Relaxed structures from a DFT study of SiHCl adsorbed on Co/Si-terminated CoSi2(110)

They can include metastable forms and reference structures, such as a clean host or a free molecule. Learned potentials proposed many of the starting structures, and made any amorphous part.

A slab (ClCo30HSi61), relaxed in rev-vdW-DF2 with the first 54 atoms held:
93
Lattice="11.3475 0 0 -3.7825 10.6985 0 0 0 25" pbc="T T F"
Co 0 0 6
Si 6.935 0.446 6
Si 9.456 1.337 6
Co 5.043 1.783 6
Si 0.63 2.229 6
Si 3.152 3.12 6
Co -1.261 3.566 6
Si 5.674 4.012 6
Si 8.195 4.904 6
Co 3.783 5.349 6
Si -0.63 5.795 6
Si 1.891 6.687 6
Co -2.522 7.132 6
Si 4.413 7.578 6
Si 6.935 8.47 6
Co 2.522 8.915 6
Si -1.891 9.361 6
Si 0.63 10.253 6
Si 1.261 0.446 7.891
Co 8.195 0.892 7.891
Si 3.783 1.337 7.891
Si 6.304 2.229 7.891
Co 1.891 2.675 7.891
Si 8.826 3.12 7.891
Si 0 4.012 7.891
Co 6.935 4.458 7.891
Si 2.522 4.904 7.891
Si 5.043 5.795 7.891
Co 0.63 6.241 7.891
Si 7.565 6.687 7.891
Si -1.261 7.578 7.891
Co 5.674 8.024 7.891
Si 1.261 8.47 7.891
Si 3.782 9.361 7.891
Co -0.63 9.807 7.891
Si 6.304 10.253 7.891
Co 0 0 9.783
Si 6.935 0.446 9.783
Si 9.456 1.337 9.783
Co 5.043 1.783 9.783
Si 0.63 2.229 9.783
Si 3.152 3.12 9.783
Co -1.261 3.566 9.783
Si 5.674 4.012 9.783
Si 8.195 4.904 9.783
Co 3.783 5.349 9.783
Si -0.63 5.795 9.783
Si 1.891 6.687 9.783
Co -2.522 7.132 9.783
Si 4.413 7.578 9.783
Si 6.935 8.47 9.783
Co 2.522 8.915 9.783
Si -1.891 9.361 9.783
Si 0.63 10.253 9.783
Co 1.872 2.676 11.624
Co 6.946 4.461 11.648
Co 0.625 6.239 11.626
Si 1.251 0.444 11.692
Co 8.187 0.876 11.695
Si 3.77 1.356 11.66
Si 6.3 2.23 11.68
Si 8.833 3.114 11.693
Si -0.02 4.01 11.709
Si 2.523 4.895 11.676
Si 5.034 5.781 11.69
Si 7.577 6.689 11.696
Si -1.269 7.573 11.708
Co 5.674 8.023 11.668
Si 1.243 8.462 11.673
Si 3.765 9.347 11.69
Co -0.623 9.814 11.658
Si 6.318 10.249 11.695
Si 6.828 0.356 13.502
Si 9.503 1.344 13.506
Co 5.026 1.79 13.522
Si 0.674 2.238 13.549
Si 5.647 3.998 13.507
Si 8.206 4.896 13.525
Si 4.357 7.548 13.495
Si 6.954 8.47 13.525
Si -1.881 9.357 13.527
Si 3.111 3.094 13.551
Co 10.082 3.562 13.579
Co 3.761 5.321 13.552
Si -0.583 5.799 13.556
Si 1.834 6.591 13.603
Co 8.825 7.12 13.578
Co 2.457 8.802 13.581
Si 0.519 10.309 13.625
Co -3.772 10.692 13.574
Si 1.106 8.783 15.373
H 0.031 7.889 15.887
Cl 1.924 9.646 17.078

A slab (ClCo30HSi61), relaxed in rev-vdW-DF2 with the first 54 atoms held:
93
Lattice="11.3475 0 0 -3.7825 10.6985 0 0 0 25" pbc="T T F"
Co 0 0 6
Si 6.935 0.446 6
Si 9.456 1.337 6
Co 5.043 1.783 6
Si 0.63 2.229 6
Si 3.152 3.12 6
Co -1.261 3.566 6
Si 5.674 4.012 6
Si 8.195 4.904 6
Co 3.783 5.349 6
Si -0.63 5.795 6
Si 1.891 6.687 6
Co -2.522 7.132 6
Si 4.413 7.578 6
Si 6.935 8.47 6
Co 2.522 8.915 6
Si -1.891 9.361 6
Si 0.63 10.253 6
Si 1.261 0.446 7.891
Co 8.195 0.892 7.891
Si 3.783 1.337 7.891
Si 6.304 2.229 7.891
Co 1.891 2.675 7.891
Si 8.826 3.12 7.891
Si 0 4.012 7.891
Co 6.935 4.458 7.891
Si 2.522 4.904 7.891
Si 5.043 5.795 7.891
Co 0.63 6.241 7.891
Si 7.565 6.687 7.891
Si -1.261 7.578 7.891
Co 5.674 8.024 7.891
Si 1.261 8.47 7.891
Si 3.782 9.361 7.891
Co -0.63 9.807 7.891
Si 6.304 10.253 7.891
Co 0 0 9.783
Si 6.935 0.446 9.783
Si 9.456 1.337 9.783
Co 5.043 1.783 9.783
Si 0.63 2.229 9.783
Si 3.152 3.12 9.783
Co -1.261 3.566 9.783
Si 5.674 4.012 9.783
Si 8.195 4.904 9.783
Co 3.783 5.349 9.783
Si -0.63 5.795 9.783
Si 1.891 6.687 9.783
Co -2.522 7.132 9.783
Si 4.413 7.578 9.783
Si 6.935 8.47 9.783
Co 2.522 8.915 9.783
Si -1.891 9.361 9.783
Si 0.63 10.253 9.783
Co 8.211 0.89 11.622
Co 6.943 4.462 11.625
Co 5.668 8.008 11.639
Co -0.645 9.806 11.645
Si 1.241 0.427 11.701
Si 3.8 1.319 11.672
Si 6.312 2.223 11.683
Co 1.882 2.675 11.71
Si 8.831 3.121 11.695
Si -0.023 4.022 11.699
Si 2.533 4.922 11.705
Si 5.042 5.79 11.688
Co 0.648 6.243 11.672
Si 7.577 6.69 11.702
Si -1.272 7.568 11.696
Si 1.264 8.483 11.673
Si 3.786 9.355 11.681
Si 6.31 10.235 11.694
Si 6.975 0.433 13.53
Si 0.535 2.185 13.482
Si 3.262 3.101 13.46
Si 5.723 4.012 13.549
Si 8.152 4.896 13.549
Si -0.642 5.798 13.533
Co 2.537 8.924 13.527
Si -1.89 9.358 13.527
Si 0.643 10.245 13.521
Si 9.421 1.317 13.556
Co 5.073 1.76 13.55
Co 10.053 3.567 13.57
Co 3.817 5.275 13.606
Si 1.78 6.747 13.622
Co 8.814 7.13 13.579
Si 4.414 7.547 13.57
Si 6.876 8.43 13.558
Co 7.544 10.664 13.578
Si 2.675 5.559 15.486
Cl 1.577 4.069 16.471
H 2.965 6.543 16.573

A slab (ClCo30HSi61), relaxed in rev-vdW-DF2 with the first 54 atoms held:
93
Lattice="11.3475 0 0 -3.7825 10.6985 0 0 0 25" pbc="T T F"
Co 0 0 6
Si 6.935 0.446 6
Si 9.456 1.337 6
Co 5.043 1.783 6
Si 0.63 2.229 6
Si 3.152 3.12 6
Co -1.261 3.566 6
Si 5.674 4.012 6
Si 8.195 4.904 6
Co 3.783 5.349 6
Si -0.63 5.795 6
Si 1.891 6.687 6
Co -2.522 7.132 6
Si 4.413 7.578 6
Si 6.935 8.47 6
Co 2.522 8.915 6
Si -1.891 9.361 6
Si 0.63 10.253 6
Si 1.261 0.446 7.891
Co 8.195 0.892 7.891
Si 3.783 1.337 7.891
Si 6.304 2.229 7.891
Co 1.891 2.675 7.891
Si 8.826 3.12 7.891
Si 0 4.012 7.891
Co 6.935 4.458 7.891
Si 2.522 4.904 7.891
Si 5.043 5.795 7.891
Co 0.63 6.241 7.891
Si 7.565 6.687 7.891
Si -1.261 7.578 7.891
Co 5.674 8.024 7.891
Si 1.261 8.47 7.891
Si 3.782 9.361 7.891
Co -0.63 9.807 7.891
Si 6.304 10.253 7.891
Co 0 0 9.783
Si 6.935 0.446 9.783
Si 9.456 1.337 9.783
Co 5.043 1.783 9.783
Si 0.63 2.229 9.783
Si 3.152 3.12 9.783
Co -1.261 3.566 9.783
Si 5.674 4.012 9.783
Si 8.195 4.904 9.783
Co 3.783 5.349 9.783
Si -0.63 5.795 9.783
Si 1.891 6.687 9.783
Co -2.522 7.132 9.783
Si 4.413 7.578 9.783
Si 6.935 8.47 9.783
Co 2.522 8.915 9.783
Si -1.891 9.361 9.783
Si 0.63 10.253 9.783
Co 8.214 0.886 11.646
Co 5.672 8.037 11.648
Co -0.642 9.813 11.633
Si 1.24 0.433 11.714
Si 3.81 1.328 11.713
Si 6.302 2.213 11.688
Co 1.897 2.664 11.673
Si 8.824 3.136 11.658
Si -0.002 4.008 11.675
Co 6.919 4.453 11.65
Si 2.539 4.902 11.697
Si 5.03 5.803 11.683
Co 0.643 6.246 11.664
Si 7.569 6.675 11.658
Si -1.276 7.584 11.684
Si 1.261 8.49 11.699
Si 3.762 9.362 11.7
Si 6.345 10.261 11.713
Si 6.996 0.444 13.545
Si 0.603 2.224 13.53
Si 3.2 3.131 13.515
Co 10.08 3.555 13.542
Si 5.681 4 13.532
Si 8.203 4.907 13.525
Si -0.691 5.779 13.481
Si 1.918 6.707 13.515
Co 8.803 7.141 13.546
Si 4.429 7.625 13.548
Si 9.355 1.384 13.587
Co 5.078 1.753 13.587
Co 3.801 5.371 13.577
Si 6.873 8.359 13.588
Co 2.498 8.935 13.582
Si -1.86 9.361 13.57
Si 0.57 10.219 13.572
Co 0.041 0.005 13.679
Si 5.873 10.1 14.98
H 7.555 10.675 15.259
Cl 5.496 9.968 17.009

A slab (ClCo30HSi61), relaxed in rev-vdW-DF2 with the first 54 atoms held:
93
Lattice="11.3475 0 0 -3.7825 10.6985 0 0 0 25" pbc="T T F"
Co 0 0 6
Si 6.935 0.446 6
Si 9.456 1.337 6
Co 5.043 1.783 6
Si 0.63 2.229 6
Si 3.152 3.12 6
Co -1.261 3.566 6
Si 5.674 4.012 6
Si 8.195 4.904 6
Co 3.783 5.349 6
Si -0.63 5.795 6
Si 1.891 6.687 6
Co -2.522 7.132 6
Si 4.413 7.578 6
Si 6.935 8.47 6
Co 2.522 8.915 6
Si -1.891 9.361 6
Si 0.63 10.253 6
Si 1.261 0.446 7.891
Co 8.195 0.892 7.891
Si 3.783 1.337 7.891
Si 6.304 2.229 7.891
Co 1.891 2.675 7.891
Si 8.826 3.12 7.891
Si 0 4.012 7.891
Co 6.935 4.458 7.891
Si 2.522 4.904 7.891
Si 5.043 5.795 7.891
Co 0.63 6.241 7.891
Si 7.565 6.687 7.891
Si -1.261 7.578 7.891
Co 5.674 8.024 7.891
Si 1.261 8.47 7.891
Si 3.782 9.361 7.891
Co -0.63 9.807 7.891
Si 6.304 10.253 7.891
Co 0 0 9.783
Si 6.935 0.446 9.783
Si 9.456 1.337 9.783
Co 5.043 1.783 9.783
Si 0.63 2.229 9.783
Si 3.152 3.12 9.783
Co -1.261 3.566 9.783
Si 5.674 4.012 9.783
Si 8.195 4.904 9.783
Co 3.783 5.349 9.783
Si -0.63 5.795 9.783
Si 1.891 6.687 9.783
Co -2.522 7.132 9.783
Si 4.413 7.578 9.783
Si 6.935 8.47 9.783
Co 2.522 8.915 9.783
Si -1.891 9.361 9.783
Si 0.63 10.253 9.783
Co 1.897 2.677 11.626
Co 6.923 4.454 11.648
Co 0.65 6.24 11.624
Si 1.279 0.453 11.672
Co 8.196 0.893 11.668
Si 3.79 1.342 11.707
Si 6.292 2.225 11.696
Si 8.836 3.135 11.69
Si -0.002 4.021 11.676
Si 2.542 4.906 11.709
Si 5.036 5.802 11.693
Si 7.57 6.685 11.68
Si -1.248 7.559 11.66
Co 5.682 8.039 11.694
Si 1.271 8.472 11.692
Si 3.769 9.365 11.694
Co -0.637 9.8 11.657
Si 6.322 10.268 11.691
Si 6.915 0.446 13.525
Si 9.514 1.367 13.495
Si 5.662 4.019 13.525
Si 8.222 4.918 13.506
Si 1.849 6.678 13.548
Co -2.504 7.125 13.522
Si 4.367 7.572 13.507
Si 7.041 8.559 13.501
Si 0.62 10.256 13.527
Co 0.068 0.113 13.58
Co 5.043 1.794 13.578
Si 0.688 2.325 13.603
Si 3.106 3.117 13.556
Co -1.24 3.595 13.552
Co 3.787 5.354 13.579
Si -0.59 5.821 13.551
Co 2.512 8.922 13.574
Si -1.779 9.305 13.625
Si 1.421 0.137 15.372
H 2.496 1.028 15.888
Cl -3.183 9.97 17.074

A slab (ClCo30HSi61), relaxed in rev-vdW-DF2 with the first 54 atoms held:
93
Lattice="11.3475 0 0 -3.7825 10.6985 0 0 0 25" pbc="T T F"
Co 0 0 6
Si 6.935 0.446 6
Si 9.456 1.337 6
Co 5.043 1.783 6
Si 0.63 2.229 6
Si 3.152 3.12 6
Co -1.261 3.566 6
Si 5.674 4.012 6
Si 8.195 4.904 6
Co 3.783 5.349 6
Si -0.63 5.795 6
Si 1.891 6.687 6
Co -2.522 7.132 6
Si 4.413 7.578 6
Si 6.935 8.47 6
Co 2.522 8.915 6
Si -1.891 9.361 6
Si 0.63 10.253 6
Si 1.261 0.446 7.891
Co 8.195 0.892 7.891
Si 3.783 1.337 7.891
Si 6.304 2.229 7.891
Co 1.891 2.675 7.891
Si 8.826 3.12 7.891
Si 0 4.012 7.891
Co 6.935 4.458 7.891
Si 2.522 4.904 7.891
Si 5.043 5.795 7.891
Co 0.63 6.241 7.891
Si 7.565 6.687 7.891
Si -1.261 7.578 7.891
Co 5.674 8.024 7.891
Si 1.261 8.47 7.891
Si 3.782 9.361 7.891
Co -0.63 9.807 7.891
Si 6.304 10.253 7.891
Co 0 0 9.783
Si 6.935 0.446 9.783
Si 9.456 1.337 9.783
Co 5.043 1.783 9.783
Si 0.63 2.229 9.783
Si 3.152 3.12 9.783
Co -1.261 3.566 9.783
Si 5.674 4.012 9.783
Si 8.195 4.904 9.783
Co 3.783 5.349 9.783
Si -0.63 5.795 9.783
Si 1.891 6.687 9.783
Co -2.522 7.132 9.783
Si 4.413 7.578 9.783
Si 6.935 8.47 9.783
Co 2.522 8.915 9.783
Si -1.891 9.361 9.783
Si 0.63 10.253 9.783
Co 8.211 0.893 11.639
Co 6.899 4.456 11.612
Co 0.632 6.246 11.595
Co 5.699 8.021 11.606
Si 1.268 0.455 11.697
Si 3.772 1.333 11.697
Si 6.312 2.227 11.672
Co 1.885 2.688 11.698
Si 8.803 3.139 11.691
Si -0.023 4.029 11.717
Si 2.523 4.921 11.712
Si 5.031 5.81 11.696
Si 7.577 6.668 11.696
Si -1.269 7.546 11.696
Si 1.293 8.458 11.699
Si 3.801 9.349 11.69
Co -0.628 9.784 11.685
Si 6.303 10.246 11.671
Co 5.103 1.769 13.512
Si 0.48 2.229 13.533
Si 3.263 3.199 13.538
Si -1.972 9.277 13.495
Si 0.742 10.241 13.489
Co 7.526 10.658 13.509
Si 6.974 0.406 13.551
Si 9.43 1.392 13.574
Co 9.966 3.703 13.567
Si 5.652 4.062 13.595
Si 7.974 4.851 13.609
Co 3.769 5.506 13.56
Si -0.508 5.852 13.574
Si 1.778 6.664 13.569
Co 8.847 7.01 13.577
Si 4.598 7.656 13.597
Si 6.949 8.409 13.578
Co 2.596 8.835 13.578
Si 1.812 2.877 15.386
H 1.406 4.044 16.226
Cl 2.322 1.355 16.707
